Relaxed structures: Zr4Ta2SiC4

Hydrostatic pressure was applied to Zr4Ta2SiC4. The atoms and the lattice relaxed at each pressure.

Zr4Ta2SiC4 (C2/m), relaxed in HSE06:
{"group": "C2/m", "cell": {"a": 5.839, "b": 10.057, "c": 5.831, "beta": 111.68}, "sites": [["C", "4g", 0, 0.341, 0], ["C", "4h", 0, 0.1556, 0.5], ["Si", "2a", 0, 0, 0], ["Ta", "4i", 0.2491, 0.5, 0.2446], ["Zr", "8j", 0.2467, 0.3112, 0.7444]]}

Zr4Ta2SiC4 (C2/m), at 2 GPa, relaxed in r2SCAN:
{"group": "C2/m", "cell": {"a": 5.838, "b": 10.055, "c": 5.834, "beta": 111.63}, "sites": [["C", "4g", 0, 0.341, 0], ["C", "4h", 0, 0.155, 0.5], ["Si", "2a", 0, 0, 0], ["Ta", "4i", 0.249, 0.5, 0.2448], ["Zr", "8j", 0.2457, 0.3123, 0.7439]]}

Zr4Ta2SiC4 (C2/m), at 2 GPa, relaxed in PBEsol:
{"group": "C2/m", "cell": {"a": 5.78, "b": 9.988, "c": 5.776, "beta": 111.44}, "sites": [["C", "4g", 0, 0.3405, 0], ["C", "4h", 0, 0.155, 0.5], ["Si", "2a", 0, 0, 0], ["Ta", "4i", 0.2467, 0.5, 0.2465], ["Zr", "8j", 0.2447, 0.3128, 0.7434]]}

Zr4Ta2SiC4 (C2/m), at 2 GPa, relaxed in HSE06:
{"group": "C2/m", "cell": {"a": 5.816, "b": 10.025, "c": 5.809, "beta": 111.58}, "sites": [["C", "4g", 0, 0.3408, 0], ["C", "4h", 0, 0.1556, 0.5], ["Si", "2a", 0, 0, 0], ["Ta", "4i", 0.2486, 0.5, 0.2451], ["Zr", "8j", 0.2463, 0.3117, 0.7442]]}

Zr4Ta2SiC4 (C2/m), at 4 GPa, relaxed in r2SCAN:
{"group": "C2/m", "cell": {"a": 5.816, "b": 10.023, "c": 5.812, "beta": 111.55}, "sites": [["C", "4g", 0, 0.3408, 0], ["C", "4h", 0, 0.155, 0.5], ["Si", "2a", 0, 0, 0], ["Ta", "4i", 0.2484, 0.5, 0.2453], ["Zr", "8j", 0.2452, 0.3128, 0.7437]]}

Zr4Ta2SiC4 (C2/m), at 4 GPa, relaxed in PBEsol:
{"group": "C2/m", "cell": {"a": 5.759, "b": 9.956, "c": 5.755, "beta": 111.37}, "sites": [["C", "4g", 0, 0.3403, 0], ["C", "4h", 0, 0.155, 0.5], ["Si", "2a", 0, 0, 0], ["Ta", "4i", 0.2461, 0.5, 0.2469], ["Zr", "8j", 0.2442, 0.3132, 0.7431]]}

Zr4Ta2SiC4 (C2/m), at 4 GPa, relaxed in HSE06:
{"group": "C2/m", "cell": {"a": 5.794, "b": 9.995, "c": 5.787, "beta": 111.5}, "sites": [["C", "4g", 0, 0.3406, 0], ["C", "4h", 0, 0.1555, 0.5], ["Si", "2a", 0, 0, 0], ["Ta", "4i", 0.2481, 0.5, 0.2456], ["Zr", "8j", 0.2459, 0.3121, 0.744]]}

Zr4Ta2SiC4 (C2/m), at 8 GPa, relaxed in r2SCAN:
{"group": "C2/m", "cell": {"a": 5.774, "b": 9.963, "c": 5.77, "beta": 111.41}, "sites": [["C", "4g", 0, 0.3404, 0], ["C", "4h", 0, 0.155, 0.5], ["Si", "2a", 0, 0, 0], ["Ta", "4i", 0.2474, 0.5, 0.2462], ["Zr", "8j", 0.2444, 0.3137, 0.7432]]}

Zr4Ta2SiC4 (C2/m), at 8 GPa, relaxed in PBEsol:
{"group": "C2/m", "cell": {"a": 5.72, "b": 9.895, "c": 5.716, "beta": 111.25}, "sites": [["C", "4g", 0, 0.3399, 0], ["C", "4h", 0, 0.155, 0.5], ["Si", "2a", 0, 0, 0], ["Ta", "4i", 0.245, 0.5, 0.2478], ["Zr", "8j", 0.2433, 0.3141, 0.7426]]}

Zr4Ta2SiC4 (C2/m), at 8 GPa, relaxed in HSE06:
{"group": "C2/m", "cell": {"a": 5.754, "b": 9.936, "c": 5.747, "beta": 111.36}, "sites": [["C", "4g", 0, 0.3403, 0], ["C", "4h", 0, 0.1555, 0.5], ["Si", "2a", 0, 0, 0], ["Ta", "4i", 0.2472, 0.5, 0.2464], ["Zr", "8j", 0.2451, 0.313, 0.7436]]}
